Relaxed structures from a DFT study of an As dangling bond (backed by two Ga and one Al) near the interface of Al2O3 on As-terminated GaAs(001)

They can include metastable forms and reference structures, such as a clean host or a free molecule. Learned potentials proposed many of the starting structures, and made any amorphous part.

A periodic cell (Al56As56Ga48H3O78, charge -1), relaxed in r2SCAN:
241
Lattice="11.3358 0 0 0 11.3358 0 -0.0883 -0.3394 31.3893" pbc="T T T"
As 9.639 3.478 0.056
As 1.634 6.948 0.067
As 3.629 3.508 0.244
As 7.549 7.32 0.301
As 0.871 0.407 0.375
As 10.332 10.015 0.544
As 4.858 10.151 0.744
As 6.575 0.588 0.912
Ga 8.64 5.312 1.383
Ga 2.691 5.366 1.548
Ga 11.196 2.542 1.608
Ga 0.187 8.021 1.645
Ga 5.4 2.698 1.73
Ga 5.903 8.178 1.88
Ga 2.764 11.013 1.881
Ga 8.599 10.948 2.067
As 7.104 3.994 2.984
As 4.264 6.723 3.04
As 9.939 6.712 3.048
As 1.363 3.907 3.088
As 1.443 9.481 3.23
As 4.146 1.18 3.263
As 9.965 1.174 3.28
As 7.17 9.546 3.438
Ga 5.688 5.349 4.486
Ga 11.307 5.308 4.518
Ga 2.742 2.59 4.636
Ga 8.438 2.588 4.551
Ga 2.898 8.084 4.58
Ga 0.038 10.983 4.613
Ga 5.63 11.053 4.645
Ga 8.617 8.057 4.661
As 1.406 1.09 6.048
As 7.078 1.135 6.012
As 9.886 3.946 6.007
As 4.259 3.969 5.986
As 1.424 6.698 5.981
As 7.088 6.704 6.017
As 4.239 9.573 6.019
As 9.969 9.564 6.042
Ga 5.645 2.538 7.416
Ga 11.294 2.499 7.424
Ga 2.836 5.335 7.437
Ga 0.048 8.137 7.421
Ga 5.683 8.169 7.414
Ga 2.831 10.999 7.449
Ga 8.504 11.005 7.408
Ga 8.488 5.321 7.459
As 4.258 1.1 8.847
As 1.401 3.904 8.845
As 9.927 6.754 8.842
As 7.09 9.589 8.843
As 9.899 1.079 8.862
As 7.063 3.913 8.872
As 4.251 6.77 8.852
As 1.421 9.561 8.861
Ga 2.824 2.497 10.271
Ga 8.477 2.493 10.283
Ga -0.02 5.321 10.262
Ga 5.664 5.359 10.271
Ga 2.834 8.167 10.293
Ga 8.507 8.163 10.261
Ga -0.021 10.962 10.261
Ga 5.686 11.029 10.262
As 1.405 1.043 11.655
As 7.101 1.076 11.733
As 4.244 3.951 11.679
As 9.857 3.952 11.693
As 1.402 6.718 11.692
As 7.102 6.75 11.706
As 4.258 9.619 11.671
As 9.885 9.569 11.713
Ga 11.264 2.453 12.995
Ga 5.699 2.574 13.084
Ga 2.815 5.321 13.142
Ga 11.275 8.093 13.093
Ga 5.701 8.226 13.059
Ga 2.846 11.014 13.117
Ga 8.461 5.338 13.219
Ga 8.504 10.985 13.195
As 1.364 3.78 14.419
As 1.392 9.504 14.443
As 9.961 1.097 14.531
As 4.268 1.198 14.467
As 4.304 6.822 14.482
As 7.045 9.551 14.607
As 7.045 3.901 14.667
As 9.912 6.739 14.654
Ga 11.233 5.047 15.895
Ga 2.843 8.189 15.901
Ga 0.123 10.982 15.894
Ga 5.666 11.146 15.896
Ga 2.804 2.504 15.973
Ga 5.495 5.32 16.012
Ga 8.539 2.44 16.07
Ga 8.542 8.233 16.12
As 1.925 6.082 16.993
As 9.597 10.147 17.148
As 3.71 10.208 17.153
As 1.86 0.623 17.387
As 3.702 4.355 17.425
As 7.041 1.036 17.537
As 10.128 3.602 17.493
As 7.049 6.693 17.511
H 5.944 2.123 17.702
H 1.457 6.334 18.408
Al 8.696 5.207 18.598
Al 10.028 9.841 19.425
Al 4.229 10.258 19.512
O 9.729 6.107 19.706
Al 6.379 7.388 19.733
O 10.886 8.327 19.971
O 5.048 8.724 20.025
O 5.3 0.289 20.1
O 8.395 10.13 20.123
O 8.177 4.33 20.157
O 2.559 10.302 20.183
Al 7.256 0.121 20.31
O 2.71 1.982 20.282
O 2.218 7.476 20.261
Al 1.465 0.565 20.441
O 5.462 3.248 20.441
Al 1.177 9.063 20.413
O 0.053 10.648 20.427
O 5.115 6.254 20.474
O 8.238 1.599 20.576
Al 4.427 1.792 20.591
O 0.244 1.96 20.631
O 0.345 4.629 20.653
Al 3.927 7.55 20.732
Al 7.23 3.068 20.83
O 2.833 4.674 20.833
Al 1.541 5.902 20.843
O 7.731 7.74 20.801
Al 9.876 4.754 20.944
Al 9.581 7.417 20.931
Al 1.522 3.262 20.977
Al 4.581 4.696 21.168
Al 9.967 1.657 21.305
Al 7.855 9.226 21.882
O 9.673 3.265 22.084
O 7.192 10.912 22.129
O 9.723 6.054 22.187
O 9.592 8.898 22.159
O 1.049 9.04 22.189
O 1.761 0.613 22.304
O 4.381 1.698 22.359
Al 10.92 10.117 22.409
O 10.123 0.393 22.506
O 3.75 7.714 22.465
O 6.991 2.907 22.608
O 1.333 6.355 22.562
O 1.476 3.441 22.923
O 4.826 4.533 22.885
O 4.159 10.245 22.916
Al 3.398 0.38 23.043
Al 2.061 7.91 23.061
O 6.667 8.513 23.178
Al 4.926 8.807 23.291
Al 8.551 3.056 23.439
Al 5.425 2.611 23.459
Al 1.334 1.792 23.602
Al 7.49 0.212 23.768
Al 1.318 5.055 23.778
Al 9.523 5.926 23.915
O 8.614 1.537 24.243
O 11.197 10.333 24.203
O 5.986 0.918 24.375
O 8.478 4.503 24.386
O 2.73 1.114 24.516
O 8.733 7.383 24.463
Al 10.028 0.4 24.557
O -0.058 1.793 24.625
Al 4.566 5.054 24.642
O 8.638 10.4 24.564
O 11.075 5.357 24.664
O 2.745 5.595 24.689
O 2.059 8.514 24.702
Al 6.727 7.644 24.832
O 4.915 3.299 24.961
O 6.276 5.916 25.039
O 4.919 8.22 24.954
Al 9.093 8.877 25.356
Al 0.764 9.532 25.431
Al 7.488 4.879 25.863
Al 3.484 8.949 25.854
O 4.208 10.562 25.947
Al 5.577 0.328 26.006
Al 2.825 0.537 26.212
O 7.547 8.505 26.271
O 10.698 8.75 26.292
Al -0.053 1.98 26.415
O 1.849 10.383 26.449
O 10.268 0.502 26.506
O 4.191 5.016 26.52
Al 10.793 5.105 26.5
O 8.969 5.623 26.634
Al 2.744 5.977 26.582
Al 4.728 3.347 26.738
O 4.438 1.479 26.843
O 1.682 1.888 26.816
O 6.958 0.019 26.932
O 10.559 3.454 26.965
O 6.557 3.789 26.962
O 1.083 5.582 26.988
O 3.155 7.681 27.037
Al 7.676 8.381 28
Al 11.078 8.673 28.112
Al 10.292 0.297 28.28
O 3.754 3.123 28.409
Al 8.803 5.646 28.419
O 7.377 6.717 28.495
Al 1.69 2.346 28.568
O 9.369 8.58 28.62
Al 6.912 0.108 28.653
O 11.17 1.756 28.711
Al 6.792 3.549 28.745
O 10.51 5.487 28.716
O 0.992 7.606 28.657
O 0.149 10.327 28.677
Al 4.418 1.378 28.763
O 8.452 4.008 28.899
O 2.899 5.819 28.867
Al 2.894 7.687 28.872
O 5.114 -0.257 29.005
O 6.217 1.906 28.989
Al 0.995 5.72 28.975
O 8.768 -0.01 29.116
O 2.63 0.879 29.054
Al 10.516 3.53 29.103
O 1.037 3.867 29.16
O 7.074 9.515 29.228
O 4.799 7.762 29.345
O 5.645 4.842 29.398
O 2.921 9.448 29.355
Al 1.718 10.735 29.55
Al 3.883 4.47 29.597
Al 4.717 9.529 29.749
Al 6.075 6.553 29.765
Al 8.768 9.701 29.974
H 6.865 0.403 30.843

A periodic cell (Al56As56Ga48H3O78, charge +1), relaxed in r2SCAN:
241
Lattice="11.3358 0 0 0 11.3358 0 -0.0883 -0.3394 31.3893" pbc="T T T"
As 10.431 4.368 0.227
As 3.609 3.514 0.264
As 0.798 6.197 0.253
As 7.515 7.372 0.34
As 0.854 0.424 0.38
As 10.319 10.017 0.555
As 4.826 10.167 0.731
As 6.538 0.582 0.926
Ga 8.543 5.471 1.575
Ga 11.308 2.569 1.714
Ga 2.623 5.221 1.689
Ga 5.343 2.67 1.762
Ga 11.306 7.982 1.777
Ga 5.848 8.208 1.898
Ga 2.735 11.026 1.896
Ga 8.556 10.927 2.077
As 7.064 3.973 2.985
As 4.174 6.744 3.015
As 9.904 1.212 3.239
As 1.414 9.439 3.194
As 4.111 1.163 3.307
As 1.365 3.858 3.283
As 9.825 6.746 3.259
As 7.119 9.554 3.471
Ga 5.622 5.354 4.478
Ga 8.404 2.597 4.594
Ga 11.266 5.307 4.639
Ga 2.847 8.081 4.62
Ga -0.005 10.982 4.58
Ga 5.595 11.052 4.691
Ga 2.755 2.528 4.771
Ga 8.507 8.111 4.807
As 7.047 1.14 6.038
As 4.251 3.975 6.027
As 1.394 6.709 6.032
As 4.194 9.566 6.04
As 1.351 1.04 6.081
As 9.837 3.929 6.062
As 6.993 6.689 6.058
As 9.939 9.607 6.072
Ga 5.632 2.541 7.465
Ga 11.257 2.475 7.471
Ga 2.81 5.333 7.485
Ga 8.429 5.318 7.5
Ga 0.007 8.155 7.462
Ga 5.616 8.163 7.468
Ga 2.788 10.973 7.495
Ga 8.473 11.025 7.458
As 4.223 1.095 8.857
As 9.866 1.078 8.91
As 1.371 3.892 8.861
As 7.034 3.91 8.917
As 4.208 6.765 8.898
As 9.882 6.757 8.852
As 1.386 9.55 8.904
As 7.054 9.586 8.856
Ga 2.797 2.489 10.298
Ga 8.45 2.495 10.332
Ga 11.28 5.319 10.276
Ga 5.632 5.357 10.313
Ga 2.795 8.158 10.342
Ga 8.47 8.162 10.289
Ga 5.653 11.027 10.284
Ga 11.284 10.956 10.304
As 1.382 1.038 11.677
As 4.215 3.942 11.698
As 9.835 3.955 11.715
As 1.366 6.703 11.713
As 7.075 6.746 11.73
As 4.231 9.616 11.689
As 9.853 9.559 11.733
As 7.069 1.068 11.751
Ga 11.244 2.452 13.013
Ga 5.672 2.569 13.104
Ga 11.246 8.083 13.114
Ga 5.672 8.223 13.08
Ga 2.824 11.008 13.142
Ga 2.787 5.309 13.163
Ga 8.439 5.337 13.245
Ga 8.476 10.978 13.214
As 1.348 3.767 14.435
As 9.941 1.091 14.535
As 4.248 1.191 14.483
As 4.278 6.812 14.492
As 1.371 9.491 14.453
As 7.025 9.542 14.617
As 7.025 3.891 14.678
As 9.896 6.729 14.669
Ga 11.219 5.035 15.906
Ga 2.819 8.176 15.915
Ga 0.103 10.973 15.897
Ga 5.65 11.136 15.904
Ga 2.788 2.494 15.992
Ga 5.478 5.312 16.019
Ga 8.525 2.43 16.077
Ga 8.528 8.226 16.124
As 1.909 6.063 17.008
As 9.571 10.148 17.141
As 3.696 10.194 17.147
As 1.843 0.606 17.392
As 3.693 4.344 17.435
As 7.031 1.023 17.54
As 10.123 3.58 17.495
As 7.046 6.684 17.496
H 5.933 2.11 17.718
H 1.426 6.293 18.426
Al 8.7 5.205 18.577
Al 10.047 9.832 19.405
Al 4.249 10.249 19.491
O 9.742 6.108 19.677
Al 6.406 7.385 19.718
O 10.913 8.322 19.955
O 5.078 8.724 20.017
O 5.315 0.275 20.088
O 8.19 4.333 20.142
O 8.418 10.123 20.117
O 2.25 7.489 20.229
O 2.585 10.304 20.173
Al 7.275 0.117 20.271
O 2.734 1.981 20.254
Al 1.488 0.562 20.393
O 5.482 3.235 20.407
O 5.141 6.246 20.449
Al 1.204 9.066 20.388
O 0.068 10.645 20.411
O 8.265 1.591 20.55
Al 4.449 1.781 20.564
O 0.268 1.953 20.597
O 0.362 4.625 20.606
Al 3.955 7.541 20.703
Al 7.25 3.057 20.793
O 2.849 4.679 20.795
Al 1.553 5.908 20.766
O 7.755 7.735 20.789
Al 1.542 3.262 20.917
Al 9.895 4.749 20.905
Al 9.604 7.413 20.907
Al 4.599 4.684 21.116
Al 9.993 1.65 21.27
Al 7.884 9.232 21.85
O 9.707 3.26 22.052
O 9.617 8.894 22.148
O 7.209 10.912 22.109
O 9.753 6.047 22.159
O 1.08 9.05 22.167
O 1.783 0.608 22.273
O 4.407 1.688 22.338
O 3.782 7.704 22.44
Al 10.947 10.114 22.372
O 10.152 0.395 22.493
O 1.333 6.364 22.493
O 7.016 2.898 22.573
O 4.85 4.504 22.838
O 1.49 3.44 22.873
Al 3.413 0.383 23.016
Al 2.086 7.904 23.01
O 4.138 10.227 22.987
O 6.696 8.518 23.168
Al 4.953 8.797 23.267
Al 5.454 2.612 23.427
Al 8.575 3.054 23.394
Al 1.357 1.795 23.545
Al 7.513 0.219 23.738
Al 1.32 5.054 23.68
Al 9.547 5.929 23.88
O 8.641 1.544 24.221
O 11.209 10.318 24.187
O 8.501 4.503 24.345
O 6.016 0.933 24.358
Al 10.049 0.401 24.499
O 2.749 1.135 24.493
O 8.767 7.38 24.461
O -0.029 1.795 24.58
Al 4.618 5.054 24.566
O 11.112 5.37 24.644
O 2.779 5.597 24.562
O 8.66 10.412 24.559
O 2.07 8.456 24.677
Al 6.754 7.661 24.815
O 4.94 8.232 24.944
O 5.007 3.33 24.952
O 6.29 5.928 25.004
Al 9.131 8.885 25.332
Al 0.791 9.503 25.39
Al 7.5 4.878 25.804
Al 3.501 9.002 25.804
Al 5.625 0.37 25.992
O 4.264 10.596 25.969
Al 2.865 0.536 26.175
Al -0.007 1.986 26.34
Al 2.75 6.049 26.336
O 7.588 8.508 26.269
O 10.742 8.74 26.297
O 1.922 10.335 26.388
O 10.313 0.535 26.512
O 4.155 5.042 26.482
Al 10.841 5.148 26.476
O 8.973 5.585 26.6
Al 4.752 3.396 26.723
O 4.473 1.526 26.836
O 1.699 1.847 26.826
O 7.004 0.071 26.927
O 10.65 3.471 26.948
O 1.166 5.642 26.948
O 6.585 3.847 26.982
O 3.184 7.682 26.975
Al 7.731 8.391 27.993
Al 11.133 8.693 28.112
Al 10.338 0.335 28.279
O 3.788 3.16 28.429
Al 8.834 5.624 28.372
O 7.451 6.725 28.522
Al 6.955 0.136 28.64
Al 1.74 2.354 28.559
O 10.567 5.524 28.566
O 9.421 8.617 28.625
Al 4.462 1.404 28.739
Al 6.846 3.566 28.741
O 1.052 7.628 28.719
O 0.207 10.358 28.667
O 11.175 1.798 28.794
Al 2.981 7.711 28.766
Al 10.586 3.568 28.936
O 8.549 3.973 28.944
Al 1.067 5.75 28.889
O 5.156 -0.232 28.993
O 6.265 1.931 29.007
O 8.809 0.035 29.133
O 2.675 0.894 29.072
O 1.095 3.907 29.067
O 2.918 5.917 29.151
O 7.118 9.535 29.219
O 4.867 7.792 29.292
O 5.694 4.852 29.425
O 2.961 9.433 29.378
Al 3.923 4.492 29.644
Al 1.767 10.748 29.554
Al 4.78 9.551 29.728
Al 6.121 6.57 29.756
Al 8.806 9.738 29.956
H 6.818 0.413 30.856

A periodic cell (Al56As56Ga48H3O78, net moment 1 μB), relaxed in r2SCAN:
241
Lattice="11.3358 0 0 0 11.3358 0 -0.0883 -0.3394 31.3893" pbc="T T T"
As 10.446 4.344 0.219
As 0.79 6.193 0.241
As 3.633 3.52 0.261
As 7.486 7.292 0.339
As 1.058 0.526 0.41
As 10.252 10.004 0.508
As 4.873 10.154 0.718
As 6.565 0.58 0.917
Ga 0.074 2.533 1.649
Ga 8.543 5.426 1.567
Ga 2.63 5.229 1.674
Ga 11.229 8.02 1.7
Ga 5.37 2.659 1.752
Ga 5.86 8.187 1.888
Ga 2.82 11.062 1.882
Ga 8.57 10.887 2.037
As 7.083 3.945 2.998
As 4.179 6.739 3.016
As 1.43 9.441 3.126
As 9.933 1.199 3.183
As 9.837 6.727 3.237
As 4.172 1.161 3.328
As 1.384 3.857 3.27
As 7.128 9.541 3.462
Ga 5.635 5.344 4.464
Ga 0.018 10.975 4.521
Ga 8.448 2.56 4.569
Ga 11.28 5.301 4.618
Ga 2.831 8.091 4.586
Ga 5.63 11.036 4.699
Ga 2.776 2.524 4.753
Ga 8.527 8.098 4.782
As 7.084 1.125 6.04
As 9.855 3.916 6.049
As 4.268 3.968 6.024
As 1.405 6.706 6.021
As 7.009 6.683 6.047
As 4.199 9.556 6.029
As 9.965 9.602 6.044
As 1.363 1.03 6.056
Ga 5.654 2.53 7.45
Ga 11.275 2.464 7.449
Ga 0.018 8.152 7.442
Ga 5.626 8.156 7.449
Ga 8.503 11.008 7.444
Ga 2.823 5.331 7.469
Ga 8.444 5.306 7.481
Ga 2.798 10.968 7.474
As 4.236 1.087 8.846
As 9.894 6.751 8.841
As 7.07 9.576 8.846
As 9.887 1.069 8.903
As 1.385 3.885 8.851
As 7.049 3.902 8.911
As 4.221 6.759 8.892
As 1.397 9.546 8.895
Ga 2.811 2.483 10.284
Ga 8.466 2.486 10.318
Ga 5.645 5.349 10.303
Ga 11.292 5.312 10.261
Ga 2.807 8.153 10.329
Ga 8.481 8.152 10.276
Ga 11.3 10.95 10.296
Ga 5.667 11.018 10.269
As 1.395 1.033 11.673
As 7.08 1.062 11.743
As 4.226 3.935 11.694
As 9.847 3.949 11.709
As 1.376 6.698 11.706
As 7.085 6.74 11.726
As 4.243 9.611 11.683
As 9.863 9.553 11.728
Ga 11.254 2.447 13.006
Ga 5.684 2.561 13.097
Ga 11.255 8.077 13.106
Ga 5.682 8.217 13.073
Ga 2.836 11.004 13.135
Ga 2.795 5.305 13.154
Ga 8.449 5.33 13.237
Ga 8.485 10.972 13.206
As 1.355 3.765 14.434
As 1.378 9.489 14.449
As 9.948 1.087 14.532
As 4.258 1.187 14.482
As 4.285 6.808 14.489
As 7.032 9.539 14.615
As 7.033 3.886 14.676
As 9.902 6.725 14.667
Ga 11.224 5.032 15.904
Ga 2.825 8.174 15.911
Ga 0.11 10.972 15.894
Ga 5.656 11.13 15.904
Ga 2.794 2.491 15.987
Ga 5.483 5.308 16.015
Ga 8.531 2.427 16.075
Ga 8.533 8.223 16.121
As 1.915 6.062 17.008
As 9.581 10.142 17.143
As 3.697 10.194 17.151
As 1.847 0.608 17.392
As 3.698 4.341 17.434
As 7.037 1.018 17.543
As 10.122 3.584 17.498
As 7.044 6.685 17.501
H 5.94 2.104 17.718
H 1.433 6.295 18.426
Al 8.697 5.207 18.583
Al 10.039 9.836 19.412
Al 4.239 10.255 19.499
O 9.735 6.11 19.686
Al 6.394 7.389 19.721
O 10.902 8.325 19.961
O 5.067 8.729 20.021
O 5.306 0.283 20.093
O 8.183 4.334 20.147
O 8.408 10.126 20.118
O 2.237 7.491 20.237
O 2.573 10.308 20.18
Al 7.267 0.121 20.278
O 2.722 1.983 20.264
Al 1.476 0.565 20.412
O 5.474 3.241 20.413
Al 1.191 9.07 20.398
O 0.06 10.649 20.416
O 5.127 6.253 20.451
O 8.255 1.596 20.559
Al 4.438 1.788 20.572
O 0.256 1.956 20.608
O 0.353 4.627 20.618
Al 3.943 7.549 20.711
Al 7.242 3.062 20.803
O 2.838 4.679 20.805
Al 1.544 5.909 20.78
O 7.744 7.738 20.793
Al 1.53 3.263 20.937
Al 9.885 4.753 20.918
Al 9.593 7.416 20.915
Al 4.589 4.691 21.122
Al 9.982 1.652 21.284
Al 7.87 9.234 21.858
O 9.696 3.263 22.062
O 9.604 8.898 22.149
O 7.202 10.916 22.113
O 9.742 6.052 22.169
O 1.066 9.052 22.176
O 1.77 0.616 22.288
O 4.393 1.701 22.344
O 3.766 7.713 22.447
Al 10.932 10.115 22.391
O 10.14 0.396 22.501
O 1.322 6.365 22.503
O 7.007 2.906 22.582
O 4.844 4.521 22.842
O 1.475 3.442 22.89
Al 3.403 0.393 23.027
Al 2.07 7.906 23.024
O 4.137 10.243 22.961
O 6.678 8.523 23.167
Al 4.936 8.809 23.273
Al 5.445 2.617 23.436
Al 8.566 3.058 23.408
Al 1.341 1.797 23.572
Al 7.505 0.222 23.746
Al 1.308 5.06 23.7
Al 9.54 5.937 23.893
O 8.63 1.546 24.23
O 11.194 10.316 24.201
O 8.491 4.512 24.349
O 6.004 0.941 24.353
Al 10.036 0.4 24.532
O 2.741 1.138 24.504
O 8.761 7.394 24.461
O -0.046 1.791 24.604
Al 4.606 5.066 24.573
O 2.769 5.61 24.572
O 8.647 10.411 24.565
O 11.102 5.38 24.655
O 2.055 8.467 24.685
Al 6.738 7.672 24.817
O 4.984 3.339 24.95
O 4.923 8.246 24.946
O 6.282 5.939 25.001
Al 9.12 8.888 25.352
Al 0.774 9.507 25.413
Al 7.493 4.893 25.809
Al 3.482 9.017 25.819
Al 5.612 0.382 25.991
O 4.253 10.608 25.965
Al 2.853 0.551 26.197
O 7.565 8.511 26.264
O 10.729 8.748 26.318
Al -0.034 1.984 26.376
Al 2.744 6.058 26.356
O 1.916 10.345 26.391
O 10.295 0.518 26.525
O 4.157 5.058 26.48
Al 10.832 5.16 26.5
O 8.961 5.604 26.602
Al 4.743 3.407 26.726
O 4.47 1.541 26.827
O 1.686 1.874 26.81
O 6.998 0.082 26.912
O 10.621 3.481 26.947
O 6.581 3.846 26.965
O 1.159 5.648 26.954
O 3.171 7.694 26.983
Al 7.701 8.38 27.988
Al 11.11 8.702 28.152
Al 10.318 0.313 28.306
O 3.768 3.171 28.418
Al 8.823 5.635 28.379
Al 1.747 2.367 28.547
O 7.425 6.716 28.515
Al 6.944 0.142 28.627
O 10.558 5.535 28.557
O 9.383 8.618 28.618
Al 4.459 1.414 28.734
Al 6.842 3.57 28.729
O 1.042 7.635 28.731
O 0.211 10.363 28.695
O 11.157 1.797 28.764
Al 2.974 7.723 28.78
Al 10.573 3.567 28.947
O 8.54 3.98 28.937
Al 1.056 5.757 28.913
O 5.151 -0.217 28.983
O 2.685 0.892 28.996
O 6.26 1.94 28.989
O 8.773 0.005 29.131
O 1.081 3.907 29.058
O 2.91 5.919 29.14
O 7.048 9.514 29.195
O 4.854 7.78 29.287
O 5.681 4.841 29.386
O 2.975 9.444 29.381
Al 3.916 4.497 29.645
Al 1.79 10.773 29.58
Al 4.817 9.547 29.712
Al 6.097 6.55 29.761
Al 8.725 9.699 29.994
H 6.848 0.422 30.848

A periodic cell (Al56As56Ga48H3O78, charge +1), relaxed in HSE06:
241
Lattice="11.3358 0 0 0 11.3358 0 -0.0883 -0.3394 31.3893" pbc="T T T"
As 3.599 3.51 0.25
As 10.438 4.38 0.214
As 0.8 6.192 0.237
As 7.534 7.407 0.329
As 0.847 0.418 0.376
As 10.327 10.03 0.55
As 4.83 10.173 0.728
As 6.532 0.578 0.919
Ga 8.546 5.486 1.556
Ga 11.312 2.576 1.697
Ga 5.343 2.678 1.746
Ga 2.628 5.225 1.676
Ga 11.306 7.983 1.756
Ga 5.852 8.209 1.889
Ga 2.736 11.027 1.889
Ga 8.554 10.931 2.07
As 7.068 3.981 2.965
As 4.176 6.746 3.003
As 9.909 1.218 3.224
As 9.827 6.75 3.245
As 1.411 9.439 3.18
As 4.114 1.168 3.292
As 1.368 3.863 3.269
As 7.118 9.559 3.462
Ga 5.625 5.357 4.466
Ga 8.405 2.604 4.58
Ga 11.268 5.311 4.627
Ga 2.848 8.085 4.61
Ga -0.004 10.986 4.566
Ga 5.595 11.058 4.681
Ga 2.757 2.531 4.762
Ga 8.51 8.115 4.799
As 7.05 1.146 6.027
As 4.254 3.979 6.017
As 1.396 6.712 6.024
As 6.994 6.692 6.049
As 4.195 9.571 6.032
As 1.351 1.042 6.072
As 9.838 3.933 6.052
As 9.942 9.613 6.064
Ga 5.634 2.546 7.459
Ga 11.258 2.478 7.464
Ga 2.812 5.337 7.479
Ga 8.431 5.322 7.496
Ga 0.01 8.16 7.456
Ga 5.618 8.168 7.462
Ga 2.79 10.977 7.49
Ga 8.474 11.03 7.452
As 9.886 6.762 8.848
As 4.226 1.099 8.853
As 9.868 1.082 8.907
As 1.373 3.895 8.857
As 7.036 3.913 8.915
As 4.21 6.769 8.896
As 1.388 9.554 8.901
As 7.056 9.59 8.853
Ga 2.799 2.492 10.297
Ga 8.452 2.498 10.333
Ga 11.283 5.322 10.275
Ga 5.634 5.361 10.313
Ga 2.797 8.161 10.343
Ga 8.473 8.166 10.287
Ga 5.655 11.031 10.284
Ga 11.287 10.961 10.304
As 1.384 1.042 11.679
As 4.217 3.944 11.701
As 9.836 3.961 11.718
As 1.369 6.706 11.717
As 7.08 6.749 11.73
As 4.231 9.622 11.692
As 9.854 9.564 11.735
As 7.072 1.069 11.755
Ga 11.244 2.456 13.017
Ga 5.675 2.57 13.11
Ga 11.247 8.087 13.116
Ga 5.678 8.228 13.079
Ga 2.791 5.313 13.169
Ga 2.825 11.015 13.151
Ga 8.479 10.981 13.223
Ga 8.439 5.339 13.252
As 1.351 3.771 14.442
As 9.945 1.093 14.546
As 4.25 1.195 14.495
As 4.287 6.816 14.492
As 1.37 9.496 14.459
As 7.027 9.543 14.626
As 7.029 3.889 14.688
As 9.896 6.735 14.677
Ga 11.217 5.039 15.91
Ga 2.822 8.175 15.909
Ga 0.1 10.972 15.911
Ga 5.653 11.135 15.914
Ga 2.787 2.498 16.001
Ga 5.482 5.315 16.021
Ga 8.53 2.429 16.094
Ga 8.53 8.23 16.137
As 1.921 6.066 16.996
As 3.682 10.204 17.146
As 9.544 10.178 17.149
As 1.85 0.601 17.403
As 3.688 4.359 17.432
As 10.134 3.582 17.508
As 7.051 6.677 17.505
As 7.031 1.021 17.558
H 5.935 2.107 17.736
H 1.459 6.335 18.41
Al 8.704 5.2 18.585
Al 10.038 9.832 19.411
Al 4.237 10.243 19.491
O 9.739 6.105 19.69
Al 6.395 7.378 19.725
O 10.901 8.324 19.953
O 5.06 8.711 20.007
O 5.304 0.267 20.092
O 8.193 4.326 20.147
O 8.41 10.12 20.122
O 2.236 7.475 20.244
O 2.573 10.291 20.175
Al 7.272 0.117 20.269
O 2.732 1.974 20.267
Al 1.486 0.554 20.405
O 5.481 3.228 20.419
Al 1.191 9.059 20.396
O 0.063 10.64 20.422
O 5.13 6.24 20.461
O 8.265 1.586 20.558
Al 4.446 1.774 20.574
O 0.267 1.945 20.61
O 0.363 4.62 20.619
Al 3.944 7.535 20.706
Al 7.253 3.053 20.798
O 2.846 4.667 20.811
Al 1.555 5.894 20.792
O 7.744 7.735 20.793
Al 1.538 3.253 20.932
Al 9.892 4.748 20.913
Al 9.593 7.412 20.913
Al 4.596 4.676 21.127
Al 9.991 1.646 21.278
Al 7.878 9.233 21.847
O 9.702 3.256 22.055
O 9.607 8.89 22.144
O 7.206 10.91 22.109
O 9.749 6.045 22.167
O 1.067 9.04 22.172
O 1.788 0.604 22.281
O 4.407 1.684 22.347
O 3.779 7.71 22.441
Al 10.937 10.106 22.37
O 10.152 0.39 22.497
O 1.336 6.358 22.51
O 7.015 2.896 22.575
O 4.848 4.492 22.848
O 1.483 3.434 22.885
Al 3.414 0.383 23.027
Al 2.085 7.903 23.01
O 4.126 10.224 23.002
O 6.69 8.521 23.171
Al 4.949 8.799 23.273
Al 5.456 2.614 23.429
Al 8.572 3.051 23.394
Al 1.354 1.788 23.547
Al 7.513 0.218 23.735
Al 1.319 5.047 23.692
Al 9.546 5.923 23.887
O 8.642 1.541 24.216
O 11.198 10.306 24.186
O 8.496 4.499 24.345
O 6.018 0.927 24.357
Al 10.046 0.394 24.491
O 2.744 1.138 24.498
O 8.77 7.379 24.463
O -0.03 1.781 24.581
Al 4.62 5.045 24.575
O 2.779 5.584 24.569
O 8.659 10.413 24.558
O 11.109 5.36 24.651
O 2.067 8.453 24.675
Al 6.754 7.665 24.815
O 4.941 8.237 24.947
O 5.033 3.329 24.959
O 6.292 5.932 25.003
Al 9.134 8.886 25.326
Al 0.788 9.499 25.386
Al 7.497 4.88 25.801
Al 3.494 9.004 25.8
Al 5.617 0.369 25.989
O 4.257 10.597 25.968
Al 2.863 0.531 26.176
Al -0.011 1.976 26.337
Al 2.754 6.043 26.338
O 7.596 8.507 26.266
O 10.743 8.742 26.296
O 1.925 10.327 26.377
O 10.31 0.533 26.518
O 4.161 5.039 26.473
Al 10.844 5.136 26.483
O 8.976 5.572 26.595
Al 4.765 3.397 26.729
O 4.467 1.523 26.83
O 1.687 1.828 26.837
O 6.992 0.068 26.924
O 1.169 5.634 26.946
O 10.656 3.46 26.954
O 6.59 3.857 26.988
O 3.184 7.679 26.969
Al 7.742 8.393 27.987
Al 11.136 8.695 28.109
Al 10.334 0.33 28.281
O 3.842 3.169 28.421
Al 8.833 5.615 28.361
O 7.462 6.728 28.517
Al 6.951 0.135 28.632
Al 1.693 2.323 28.57
O 10.568 5.517 28.552
O 9.427 8.622 28.624
Al 4.468 1.412 28.731
Al 6.845 3.569 28.744
O 1.054 7.624 28.711
O 0.211 10.358 28.665
O 11.166 1.794 28.808
Al 2.981 7.71 28.759
Al 10.585 3.572 28.935
O 8.547 3.975 28.947
Al 1.072 5.744 28.878
O 5.155 -0.227 28.997
O 6.276 1.928 29.002
O 8.806 0.032 29.129
O 2.675 0.9 29.078
O 1.097 3.898 29.061
O 2.922 5.915 29.139
O 7.121 9.534 29.208
O 4.865 7.796 29.292
O 5.708 4.864 29.44
O 2.959 9.431 29.375
Al 3.935 4.494 29.635
Al 1.77 10.748 29.554
Al 4.776 9.554 29.725
Al 6.131 6.584 29.753
Al 8.803 9.737 29.952
H 6.813 0.415 30.852
